Relaxed surfaces of Pb2SnCa3Te6 (C2/m)

Miller indices refer to the conventional cell with roughly a = 7.8 Å, b = 13.6 Å, c = 7.9 Å, beta = 109.3°. A slab's termination, or an adsorbate's site, needn't be the most stable one. Unless it was free, the lattice is the bulk crystal's, which may come from another functional.

A (10-1) slab (12 Ca, 8 Pb, 4 Sn and 24 Te atoms), relaxed in r2SCAN+rVV10:
48
Lattice="9.1013 0 0 0 13.5689 0 0 0 24.7216" pbc="T T F"
Te 2.385 0 7.536
Te 6.778 0 7.51
Te 2.365 4.533 7.457
Te 6.807 4.553 7.541
Te 2.365 9.036 7.457
Te 6.807 9.016 7.541
Ca 4.588 2.277 7.698
Pb 9.091 2.271 7.704
Ca 4.569 6.784 7.718
Sn 9.037 6.784 7.714
Ca 4.588 11.292 7.698
Pb 9.091 11.298 7.704
Sn 2.37 0 10.585
Pb 2.35 4.526 10.583
Pb 2.35 9.043 10.583
Ca 6.821 0 10.663
Ca 6.808 4.508 10.684
Te 9.035 6.784 10.706
Ca 6.808 9.061 10.684
Te 4.578 2.225 10.781
Te 9.057 2.243 10.773
Te 4.606 6.784 10.809
Te 4.578 11.344 10.781
Te 9.057 11.326 10.773
Te 2.133 0 13.912
Te 6.784 4.542 13.949
Te 2.162 4.559 13.941
Te 2.162 9.01 13.941
Te 6.784 9.027 13.949
Te 6.806 0 14.016
Ca 9.032 2.276 14.038
Ca 9.032 11.293 14.038
Pb 4.39 2.259 14.139
Sn 4.369 6.784 14.136
Ca 9.019 6.784 14.059
Pb 4.39 11.31 14.139
Ca 2.171 0 17.003
Sn 6.803 0 17.008
Ca 2.152 4.507 17.023
Pb 6.75 4.514 17.018
Ca 2.152 9.061 17.023
Pb 6.75 9.055 17.018
Te 9.034 2.231 17.18
Te 4.355 6.784 17.186
Te 9.063 6.784 17.212
Te 9.034 11.338 17.18
Te 4.374 2.251 17.265
Te 4.374 11.318 17.265

A (131) slab (12 Ca, 8 Pb, 4 Sn and 24 Te atoms), relaxed in r2SCAN+rVV10:
48
Lattice="10.1641 0 0 4.1282 12.1507 0 0 0 24.7228" pbc="T T F"
Te 8.546 0.473 7.455
Te 2.553 2.56 7.538
Te 6.547 4.498 7.454
Te 10.73 6.561 7.536
Te 4.507 8.554 7.53
Te 8.726 10.648 7.516
Ca 5.561 1.502 7.712
Sn 9.72 3.567 7.709
Ca 3.561 5.542 7.707
Pb 7.668 7.582 7.704
Ca 11.692 9.606 7.699
Pb 5.638 11.656 7.707
Pb 8.568 0.462 10.576
Pb 6.545 4.52 10.582
Sn 4.519 8.563 10.582
Ca 2.558 2.528 10.682
Te 9.718 3.567 10.706
Ca 10.69 6.586 10.681
Ca 8.698 10.63 10.669
Te 5.536 1.488 10.804
Te 3.527 5.582 10.789
Te 7.679 7.624 10.773
Te 11.713 9.569 10.782
Te 5.683 11.64 10.772
Te 8.717 0.583 13.941
Te 2.587 2.527 13.95
Te 6.739 4.57 13.934
Te 4.73 8.664 13.919
Ca 9.74 3.566 14.042
Te 10.712 6.585 14.017
Ca 7.709 7.624 14.041
Te 8.711 10.663 13.951
Sn 5.747 1.589 14.14
Pb 3.721 5.632 14.141
Pb 11.863 9.689 14.146
Ca 5.697 11.672 14.054
Ca 8.738 0.546 17.024
Pb 2.598 2.569 17.018
Ca 6.705 4.61 17.016
Sn 10.71 6.585 17.014
Ca 4.706 8.65 17.011
Pb 8.757 10.647 17.016
Te 5.759 1.598 17.192
Te 9.701 3.591 17.187
Te 7.714 7.592 17.185
Te 5.668 11.655 17.207
Te 3.719 5.654 17.269
Te 11.885 9.679 17.268

A (001) slab (12 Ca, 8 Pb, 4 Sn and 24 Te atoms), relaxed in r2SCAN+rVV10:
48
Lattice="7.8337 0 0 0.0017 13.5674 0 0 0 29.9305" pbc="T T F"
Pb 2.053 5.554 7.927
Sn 1.939 10.154 7.908
Pb 5.807 12.531 7.861
Te 4.62 1.091 9.409
Te 0.667 3.438 9.415
Te 4.568 5.691 9.425
Te 0.678 7.978 9.363
Te 4.495 10.194 9.353
Te 0.613 12.32 9.382
Ca 7.174 1.212 11.216
Ca 3.259 3.425 11.151
Ca 7.151 5.599 11.212
Ca 3.267 7.86 11.244
Ca 3.319 12.486 11.246
Ca 7.172 10.14 11.31
Te 1.939 1.115 13.048
Te 1.957 10.205 13.039
Te 5.935 12.443 13.049
Te 5.842 3.421 13.075
Te 1.965 5.655 13.073
Te 5.866 7.872 13.052
Sn 0.698 12.459 14.943
Pb 4.581 1.13 14.978
Pb 0.64 3.394 14.952
Sn 4.526 5.633 14.988
Pb 0.647 7.909 14.956
Pb 4.577 10.183 14.974
Te 7.213 1.104 16.855
Te 3.282 3.41 16.883
Te 7.122 5.649 16.881
Te 3.266 7.887 16.892
Te 7.191 10.22 16.878
Te 3.258 12.437 16.857
Ca 5.885 7.952 18.621
Ca 5.882 3.313 18.715
Ca 1.904 5.606 18.684
Ca 1.956 10.232 18.687
Ca 5.906 12.493 18.718
Ca 1.963 1.1 18.78
Te 4.555 1.087 20.515
Te 0.601 3.434 20.521
Te 4.61 5.772 20.549
Te 0.655 12.401 20.506
Te 0.729 7.898 20.578
Te 4.546 10.115 20.567
Sn 3.284 7.938 22.023
Pb 3.17 12.538 22.004
Pb 7.25 5.562 22.069

A (130) slab (18 Ca, 12 Pb, 6 Sn and 36 Te atoms), relaxed in r2SCAN+rVV10:
72
Lattice="7.8997 0 0 -0.129 25.9983 0 0 0 26.6081" pbc="T T F"
Sn 2.157 2.868 7.796
Pb 4.802 11.515 7.775
Pb 7.396 20.197 7.776
Te 1.134 5.503 8.42
Te 3.704 14.196 8.409
Te 4.958 18.625 8.426
Te 7.703 1.305 8.454
Te 2.412 9.899 8.517
Te 6.359 22.888 8.498
Ca 6.584 3.988 9.607
Ca -0.034 8.197 9.594
Ca 1.289 12.624 9.609
Ca 2.564 16.887 9.589
Ca 3.89 21.316 9.61
Ca 5.121 25.563 9.574
Te 3.89 2.359 10.252
Te 6.497 10.989 10.293
Te -0.049 15.367 10.343
Te 1.201 19.705 10.297
Te 5.238 6.738 10.376
Te 2.506 24.027 10.369
Pb 1.18 0.762 11.236
Sn 3.763 9.409 11.226
Pb 6.363 18.084 11.218
Pb 2.534 5.213 11.278
Pb 5.128 13.876 11.254
Sn 7.717 22.56 11.254
Te 6.391 25.199 12.348
Te 7.825 3.559 12.403
Te 1.242 7.929 12.368
Te 2.535 12.189 12.384
Te 3.802 16.568 12.382
Te 5.141 20.906 12.384
Ca 6.508 6.288 13.245
Ca 1.209 14.938 13.224
Ca 3.786 23.62 13.24
Ca 5.28 1.99 13.368
Ca -0.043 10.672 13.384
Ca 2.558 19.322 13.363
Te 3.925 4.704 14.224
Te 5.264 9.042 14.227
Te 6.531 13.421 14.224
Te -0.076 17.681 14.24
Te 1.241 22.051 14.205
Te 2.674 0.411 14.26
Pb 6.532 20.397 15.33
Sn 1.348 3.05 15.354
Pb 2.703 7.526 15.39
Pb 3.938 11.735 15.354
Sn 5.303 16.201 15.382
Pb -0.014 24.848 15.372
Te 6.56 1.584 16.239
Te 3.828 18.872 16.232
Te 7.865 5.905 16.311
Te 1.215 10.243 16.265
Te 2.568 14.621 16.315
Te 5.176 23.251 16.356
Ca 3.945 0.047 17.034
Ca 5.176 4.294 16.998
Ca 6.502 8.723 17.019
Ca 7.776 12.986 16.999
Ca 1.201 17.413 17.014
Ca 2.482 21.622 17.001
Te 2.707 2.722 18.11
Te 6.654 15.711 18.091
Te 4.108 6.985 18.182
Te 5.362 11.415 18.199
Te 0.032 20.108 18.188
Te 1.363 24.305 18.154
Pb 1.67 5.413 18.832
Pb 4.263 14.095 18.833
Sn 6.909 22.742 18.812
